Relaxed structures: P63mc BeO(10-10) on Fm-3m NaBr(100)

3 cells of BeO(10-10) on 2 of NaBr(100), with [0001] along [011]; the film is strained by +3.3% and −4.6% in the plane and +0.1% along its normal. The learned potential PET-MAD placed the film on the substrate, for up to three pairs of terminations. DFT then relaxed up to 6 Å on each side of the interface, with the rest of the substrate held and the rest of the film rigid, and the same atoms of each slab alone.

The interface (42 Be, 14 Br, 14 Na and 42 O atoms), relaxed in r2SCAN+rVV10:
112
Lattice="4.165 0 0 0 8.3299 0 0 0 48" pbc="T T F"
Br 2.084 2.077 6.625
Br 2.084 6.242 6.625
Na 0.003 4.162 6.755
Na 0.003 8.327 6.755
Na 2.091 2.085 9.616
Na 2.091 6.25 9.616
Br 0 4.162 9.653
Br 0 8.327 9.653
Na 0 0 12.586
Br 2.083 2.083 12.586
Na 0 4.165 12.586
Br 2.083 6.247 12.586
Br 0 0 15.531
Na 2.083 2.083 15.531
Br 0 4.165 15.531
Na 2.083 6.247 15.531
Na 0 0 18.476
Br 2.083 2.083 18.476
Na 0 4.165 18.476
Br 2.083 6.247 18.476
Br 4.158 0.008 21.441
Na 2.073 2.067 21.393
Br 4.157 4.173 21.422
Na 2.074 6.278 21.393
Br 2.09 2.07 24.315
Na 4.142 4.18 24.344
Br 2.09 6.288 24.314
Na 4.136 0.014 24.558
O 0.13 1.386 26.736
O 0.139 4.181 26.685
O 0.13 6.976 26.736
Be 1.647 1.426 26.817
Be 1.646 6.936 26.818
Be 1.623 4.181 26.963
O 2.204 0.016 27.396
Be 3.823 0.016 27.424
Be 3.822 2.777 27.378
Be 3.821 5.585 27.378
O 2.206 2.8 27.456
O 2.206 5.562 27.456
O 0.119 0.016 29.04
Be 1.718 0.016 29.02
O 0.122 2.796 29.027
O 0.121 5.566 29.027
Be 1.721 2.785 29.053
Be 1.721 5.577 29.053
O 2.204 1.4 29.773
Be 3.817 1.406 29.78
O 2.203 4.181 29.781
Be 3.816 4.181 29.779
O 2.203 6.962 29.773
Be 3.817 6.956 29.78
Be 1.725 1.406 31.346
Be 1.725 4.183 31.346
Be 1.725 6.959 31.346
O 0.12 1.403 31.358
O 0.12 4.18 31.358
O 0.12 6.956 31.358
O 2.203 0.015 32.109
Be 3.808 0.018 32.121
O 2.203 2.792 32.109
Be 3.808 2.794 32.121
O 2.203 5.569 32.109
Be 3.808 5.571 32.121
O 0.12 0.015 33.689
Be 1.725 0.018 33.677
O 0.12 2.792 33.689
Be 1.725 2.794 33.677
O 0.12 5.568 33.689
Be 1.725 5.571 33.677
O 2.203 1.404 34.441
O 2.203 4.18 34.441
O 2.203 6.957 34.441
Be 3.808 1.406 34.452
Be 3.808 4.183 34.452
Be 3.808 6.959 34.452
O 0.12 1.403 36.02
Be 1.725 1.406 36.008
O 0.12 4.18 36.02
Be 1.725 4.183 36.008
O 0.12 6.956 36.02
Be 1.725 6.959 36.008
O 2.203 0.015 36.772
Be 3.808 0.018 36.783
O 2.203 2.792 36.772
Be 3.808 2.794 36.783
O 2.203 5.569 36.772
Be 3.808 5.571 36.783
O 0.125 0.017 38.349
Be 1.737 0.016 38.347
O 0.125 2.793 38.349
Be 1.737 2.793 38.347
O 0.125 5.57 38.349
Be 1.737 5.57 38.347
O 2.207 1.405 39.09
Be 3.801 1.405 39.064
O 2.207 4.181 39.09
Be 3.801 4.182 39.064
O 2.207 6.958 39.09
Be 3.801 6.958 39.064
O 0.125 1.405 40.684
O 0.125 4.182 40.684
O 0.125 6.958 40.684
Be 1.742 1.406 40.756
Be 1.742 4.182 40.756
Be 1.742 6.959 40.756
Be 3.693 0.017 41.166
Be 3.693 2.794 41.166
Be 3.693 5.57 41.166
O 2.218 0.017 41.396
O 2.218 2.794 41.396
O 2.218 5.571 41.396

The strained slab of P63mc BeO(10-10) alone (42 Be and 42 O atoms), relaxed in r2SCAN+rVV10:
84
Lattice="4.165 0 0 0 8.3299 0 0 0 28" pbc="T T F"
O 0.13 1.405 6.657
O 0.13 4.182 6.657
O 0.13 6.959 6.657
Be 1.604 1.405 6.879
Be 1.604 4.182 6.879
Be 1.604 6.959 6.879
Be 3.817 0.017 7.289
Be 3.817 2.794 7.289
Be 3.817 5.57 7.289
O 2.2 0.017 7.367
O 2.2 2.794 7.367
O 2.2 5.57 7.367
O 0.119 0.017 8.968
Be 1.715 0.017 8.99
O 0.119 2.793 8.968
Be 1.714 2.794 8.99
O 0.119 5.57 8.968
Be 1.715 5.57 8.99
O 2.202 1.406 9.711
Be 3.817 1.405 9.711
O 2.202 4.182 9.711
Be 3.817 4.182 9.711
O 2.202 6.959 9.711
Be 3.817 6.958 9.711
O 0.118 1.404 11.293
Be 1.722 1.407 11.281
O 0.118 4.18 11.293
Be 1.722 4.183 11.281
O 0.118 6.957 11.293
Be 1.722 6.96 11.281
O 2.2 0.016 12.044
O 2.2 2.793 12.044
O 2.2 5.569 12.044
Be 3.805 0.018 12.056
Be 3.805 2.795 12.056
Be 3.805 5.572 12.056
O 0.118 0.015 13.624
Be 1.722 0.018 13.612
O 0.118 2.792 13.624
Be 1.722 2.795 13.612
O 0.118 5.569 13.624
Be 1.722 5.572 13.612
O 2.2 1.404 14.376
Be 3.805 1.407 14.387
O 2.2 4.181 14.376
Be 3.805 4.183 14.387
O 2.2 6.957 14.376
Be 3.805 6.96 14.387
Be 1.722 1.407 15.943
Be 1.722 4.183 15.943
Be 1.722 6.96 15.943
O 0.118 1.404 15.955
O 0.118 4.18 15.955
O 0.118 6.957 15.955
O 2.2 0.016 16.707
Be 3.805 0.018 16.718
O 2.2 2.793 16.707
Be 3.805 2.795 16.718
O 2.2 5.569 16.707
Be 3.805 5.572 16.718
O 0.122 0.017 18.284
Be 1.734 0.017 18.282
O 0.122 2.794 18.284
Be 1.734 2.794 18.282
O 0.122 5.57 18.284
Be 1.734 5.57 18.282
O 2.204 1.405 19.025
Be 3.799 1.406 18.999
O 2.204 4.182 19.025
Be 3.799 4.183 18.999
O 2.204 6.958 19.025
Be 3.799 6.959 18.999
O 0.122 1.406 20.619
O 0.122 4.182 20.619
O 0.122 6.959 20.619
Be 1.739 1.406 20.691
Be 1.739 4.183 20.691
Be 1.739 6.96 20.691
Be 3.69 0.018 21.101
Be 3.69 2.794 21.101
Be 3.69 5.571 21.101
O 2.215 0.018 21.331
O 2.215 2.794 21.331
O 2.215 5.571 21.331
